Relaxed structures: I4/mcm CuAl2(101) on F-43m BeSe(110)

5 cells of CuAl2(101) on 6 of BeSe(110), with [10-1] along [1-10]; the film is strained by +3.3% and −5.0% in the plane and +1.8% along its normal. The learned potential PET-MAD placed the film on the substrate, for up to three pairs of terminations. DFT then relaxed up to 6 Å on each side of the interface, with the rest of the substrate held and the rest of the film rigid, and the same atoms of each slab alone.

The interface (70 Al, 60 Be, 35 Cu and 60 Se atoms), relaxed in r2SCAN+rVV10:
225
Lattice="-7.291 0 0 -3.6455 -15.4665 0 0 0 44.8" pbc="T T F"
Se -7.289 -14.259 7.284
Se -3.643 -14.259 7.284
Se -7.289 -9.103 7.284
Se -3.643 -9.103 7.284
Se -7.289 -3.948 7.284
Se -3.643 -3.948 7.284
Be -9.112 -13.257 7.832
Be -5.466 -13.257 7.832
Be -9.112 -8.102 7.832
Be -5.466 -8.102 7.832
Be -5.466 -2.946 7.832
Be -1.821 -2.946 7.832
Be -7.288 -15.455 9.162
Be -3.643 -15.455 9.162
Se -9.112 -11.595 9.225
Se -5.467 -11.595 9.225
Be -7.288 -10.3 9.162
Be -3.643 -10.3 9.162
Se -5.467 -6.44 9.225
Se -1.821 -6.44 9.225
Be -7.288 -5.144 9.162
Be -3.643 -5.144 9.162
Se -5.467 -1.284 9.225
Se -1.821 -1.284 9.225
Se -7.29 -14.186 11.032
Se -3.645 -14.186 11.032
Se -7.29 -9.031 11.032
Se -3.645 -9.031 11.032
Se -7.29 -3.875 11.032
Se -3.645 -3.875 11.032
Be -9.112 -12.893 11.053
Be -5.467 -12.893 11.053
Be -9.112 -7.738 11.053
Be -5.467 -7.738 11.053
Be -5.467 -2.582 11.053
Be -1.821 -2.582 11.053
Se -9.114 -11.6 12.853
Se -5.468 -11.6 12.853
Be -7.291 -10.311 12.853
Be -3.646 -10.311 12.853
Se -5.468 -6.444 12.853
Se -1.823 -6.444 12.853
Be -7.291 -5.155 12.853
Be -3.646 -5.155 12.853
Se -5.468 -1.289 12.853
Se -1.823 -1.289 12.853
Be -3.646 0 12.853
Be 0 0 12.853
Se -7.291 -14.178 14.676
Se -3.646 -14.178 14.676
Be -9.114 -12.889 14.676
Be -5.468 -12.889 14.676
Se -7.291 -9.022 14.676
Se -3.646 -9.022 14.676
Be -5.468 -7.733 14.676
Be -1.823 -7.733 14.676
Se -7.291 -3.867 14.676
Se -3.646 -3.867 14.676
Be -5.468 -2.578 14.676
Be -1.823 -2.578 14.676
Se -9.114 -11.6 16.498
Se -5.468 -11.6 16.498
Be -7.291 -10.311 16.498
Be -3.646 -10.311 16.498
Se -5.468 -6.444 16.498
Se -1.823 -6.444 16.498
Be -7.291 -5.155 16.498
Be -3.646 -5.155 16.498
Se -5.468 -1.289 16.498
Se -1.823 -1.289 16.498
Be -3.646 0 16.498
Be 0 0 16.498
Se -7.291 -14.178 18.321
Se -3.646 -14.178 18.321
Be -9.114 -12.889 18.321
Be -5.468 -12.889 18.321
Se -7.291 -9.022 18.321
Se -3.646 -9.022 18.321
Be -5.468 -7.733 18.321
Be -1.823 -7.733 18.321
Se -7.291 -3.867 18.321
Se -3.646 -3.867 18.321
Be -5.468 -2.578 18.321
Be -1.823 -2.578 18.321
Se -9.115 -11.608 20.123
Se -5.475 -11.621 20.14
Be -7.285 -10.335 20.114
Be -3.658 -10.341 20.107
Se -5.476 -6.4 20.08
Se -1.832 -6.419 20.101
Be -7.303 -5.141 20.146
Be -7.301 -15.454 20.184
Be -3.656 -15.46 20.175
Be -3.656 -5.136 20.154
Se -5.48 -1.298 20.151
Se -1.836 -1.3 20.172
Be -9.123 -7.808 21.797
Be -5.465 -7.711 21.818
Se -7.26 -8.988 21.872
Se -3.676 -8.993 21.851
Be -5.519 -2.632 21.946
Se -7.308 -14.141 22.047
Se -3.658 -14.147 22.013
Be -9.142 -12.856 21.964
Be -5.478 -12.892 21.974
Se -7.328 -3.938 22.021
Se -3.688 -3.914 22.042
Be -1.848 -2.661 21.958
Se -9.145 -11.29 23.598
Be -7.224 -10.178 23.72
Se -1.887 -6.678 23.689
Se -5.546 -6.59 23.7
Se -5.517 -1.226 23.664
Se -5.431 -11.519 23.78
Be -3.737 -10.006 23.82
Be -3.677 -5.352 23.785
Se -1.797 -1.354 23.767
Be -3.604 -0.052 23.829
Be -3.676 -15.318 23.945
Be -7.344 -5.269 23.874
Al -5.223 -8.553 25.468
Al -5.473 -14.583 25.743
Cu -2.837 -7.796 25.706
Al -1.923 -4.98 25.714
Al -5.443 -2.481 25.765
Cu -10.439 -13.991 25.866
Al -8.909 -12.066 25.853
Cu -6.573 -10.745 25.901
Cu -6.813 -4.455 25.939
Cu -3.009 -1.409 25.944
Al -8.131 -14.754 26.26
Al -7.932 -8.767 26.273
Al -4.52 -5.324 26.311
Al -4.378 -11.819 26.465
Al -0.826 -2.451 26.498
Al -3.038 -9.694 27.346
Al -6.752 -6.618 27.417
Al -6.761 -0.424 27.51
Al -6.757 -12.835 27.581
Cu -4.439 -7.553 27.646
Al -3.121 -3.442 27.647
Cu -8.091 -10.752 27.812
Cu -4.506 -1.381 27.787
Cu -4.466 -13.816 27.931
Cu -8.123 -4.55 27.944
Al -2.205 -6.621 28.048
Al -5.788 -9.703 28.107
Al -2.214 -0.443 28.163
Al -9.544 -12.855 28.329
Al -5.879 -3.574 28.263
Al -8.121 -8.61 29.311
Al -4.447 -5.589 29.328
Al -8.119 -14.841 29.356
Al -4.524 -11.695 29.412
Al -0.878 -2.406 29.418
Cu -9.537 -10.687 29.704
Cu -5.858 -7.638 29.678
Cu -5.885 -1.446 29.717
Cu -5.891 -13.82 29.77
Cu -2.235 -4.532 29.779
Al -3.601 -8.579 29.969
Al -3.618 -14.819 30.103
Al -7.262 -11.685 30.071
Al -7.234 -5.56 30.069
Al -3.624 -2.386 30.101
Al -9.553 -12.774 31.273
Al -5.907 -9.681 31.273
Al -2.262 -6.587 31.273
Al -5.907 -3.494 31.273
Al -2.262 -0.401 31.273
Cu -7.29 -13.77 31.611
Cu -3.644 -10.677 31.611
Cu -7.29 -7.583 31.611
Cu -3.644 -4.49 31.611
Cu -7.29 -1.397 31.611
Al -5.03 -12.771 31.949
Al -8.676 -9.678 31.949
Al -5.03 -6.585 31.949
Al -1.385 -3.491 31.949
Al -5.03 -0.398 31.949
Al -3.735 -14.818 33.164
Al -7.381 -11.724 33.164
Al -3.735 -8.631 33.164
Al -7.381 -5.538 33.164
Al -3.735 -2.445 33.164
Cu -8.766 -13.809 33.487
Cu -5.12 -10.716 33.487
Cu -8.766 -7.622 33.487
Cu -5.12 -4.529 33.487
Cu -1.475 -1.436 33.487
Al -6.504 -14.828 33.864
Al -2.859 -11.735 33.864
Al -6.504 -8.641 33.864
Al -2.858 -5.548 33.864
Al -6.504 -2.455 33.864
Al -5.181 -12.769 35.012
Al -8.826 -9.676 35.012
Al -5.181 -6.583 35.012
Al -1.535 -3.489 35.012
Al -5.181 -0.396 35.012
Cu -10.253 -13.815 35.387
Cu -6.608 -10.722 35.387
Cu -2.962 -7.628 35.387
Cu -6.608 -4.535 35.387
Cu -2.962 -1.442 35.387
Al -8.023 -12.802 35.754
Al -4.378 -9.709 35.754
Al -8.023 -6.616 35.754
Al -4.378 -3.522 35.754
Al -0.732 -0.429 35.754
Al -6.743 -14.911 36.997
Al -3.097 -11.817 36.997
Al -6.743 -8.724 36.997
Al -3.097 -5.631 36.997
Al -6.743 -2.537 36.997
Cu -4.498 -13.863 37.327
Cu -8.144 -10.77 37.327
Cu -4.498 -7.677 37.327
Cu -8.144 -4.583 37.327
Cu -4.498 -1.49 37.327
Al -9.692 -15.123 37.544
Al -6.046 -12.03 37.544
Al -2.401 -8.937 37.544
Al -6.046 -5.843 37.544
Al -2.401 -2.75 37.544

The strained slab of I4/mcm CuAl2(101) alone (70 Al and 35 Cu atoms), relaxed in r2SCAN+rVV10:
105
Lattice="-7.291 0 0 -3.6455 -15.4665 0 0 0 25.6" pbc="T T F"
Al -5.116 -15.139 6.819
Al -8.766 -12.041 6.82
Al -5.117 -8.953 6.819
Al -1.47 -5.861 6.819
Al -5.119 -2.763 6.82
Cu -10.322 -13.879 7.102
Cu -6.677 -10.786 7.102
Cu -3.031 -7.693 7.101
Cu -6.676 -4.599 7.102
Cu -3.031 -1.506 7.101
Al -8.077 -14.912 7.465
Al -4.431 -11.818 7.465
Al -8.077 -8.725 7.465
Al -4.431 -5.632 7.466
Al -0.785 -2.538 7.465
Al -6.774 -12.835 8.674
Al -3.127 -9.742 8.674
Al -6.773 -6.649 8.675
Al -3.128 -3.555 8.674
Al -6.773 -0.462 8.675
Cu -4.536 -13.846 9.029
Cu -8.181 -10.752 9.03
Cu -4.536 -7.659 9.029
Cu -8.181 -4.566 9.028
Cu -4.535 -1.473 9.03
Al -9.591 -12.829 9.385
Al -5.946 -9.735 9.384
Al -2.3 -6.642 9.384
Al -5.946 -3.549 9.385
Al -2.3 -0.455 9.384
Al -8.23 -14.859 10.54
Al -4.585 -11.765 10.54
Al -8.23 -8.672 10.54
Al -4.585 -5.579 10.54
Al -0.939 -2.486 10.54
Cu -5.991 -13.839 10.925
Cu -9.637 -10.746 10.925
Cu -5.991 -7.652 10.925
Cu -2.346 -4.559 10.925
Cu -5.992 -1.466 10.925
Al -3.713 -14.816 11.249
Al -7.358 -11.723 11.249
Al -3.713 -8.63 11.249
Al -7.358 -5.536 11.249
Al -3.713 -2.443 11.249
Al -9.683 -12.795 12.463
Al -6.038 -9.702 12.463
Al -2.393 -6.608 12.463
Al -6.038 -3.515 12.463
Al -2.393 -0.422 12.463
Cu -7.421 -13.791 12.8
Cu -3.775 -10.698 12.8
Cu -7.421 -7.604 12.8
Cu -3.775 -4.511 12.8
Cu -7.421 -1.418 12.8
Al -5.161 -12.792 13.139
Al -8.806 -9.699 13.139
Al -5.161 -6.606 13.139
Al -1.515 -3.512 13.139
Al -5.161 -0.419 13.139
Al -3.866 -14.839 14.353
Al -7.512 -11.745 14.353
Al -3.866 -8.652 14.353
Al -7.512 -5.559 14.353
Al -3.866 -2.466 14.353
Cu -8.897 -13.83 14.677
Cu -5.251 -10.736 14.677
Cu -8.897 -7.643 14.677
Cu -5.251 -4.55 14.677
Cu -1.606 -1.456 14.677
Al -6.635 -14.849 15.053
Al -2.989 -11.755 15.053
Al -6.635 -8.662 15.053
Al -2.989 -5.569 15.053
Al -6.635 -2.475 15.053
Al -5.312 -12.79 16.201
Al -8.957 -9.697 16.201
Al -5.312 -6.604 16.201
Al -1.666 -3.51 16.201
Al -5.312 -0.417 16.201
Cu -10.384 -13.836 16.577
Cu -6.739 -10.742 16.577
Cu -3.093 -7.649 16.577
Cu -6.739 -4.556 16.577
Cu -3.093 -1.463 16.577
Al -8.154 -12.823 16.944
Al -4.509 -9.73 16.944
Al -8.154 -6.637 16.944
Al -4.509 -3.543 16.944
Al -0.863 -0.45 16.944
Al -6.874 -14.931 18.186
Al -3.228 -11.838 18.186
Al -6.874 -8.745 18.186
Al -3.228 -5.652 18.186
Al -6.874 -2.558 18.186
Cu -4.629 -13.884 18.516
Cu -8.275 -10.791 18.516
Cu -4.629 -7.698 18.516
Cu -8.275 -4.604 18.516
Cu -4.629 -1.511 18.516
Al -9.823 -15.144 18.734
Al -6.177 -12.051 18.734
Al -2.532 -8.958 18.734
Al -6.177 -5.864 18.734
Al -2.532 -2.771 18.734
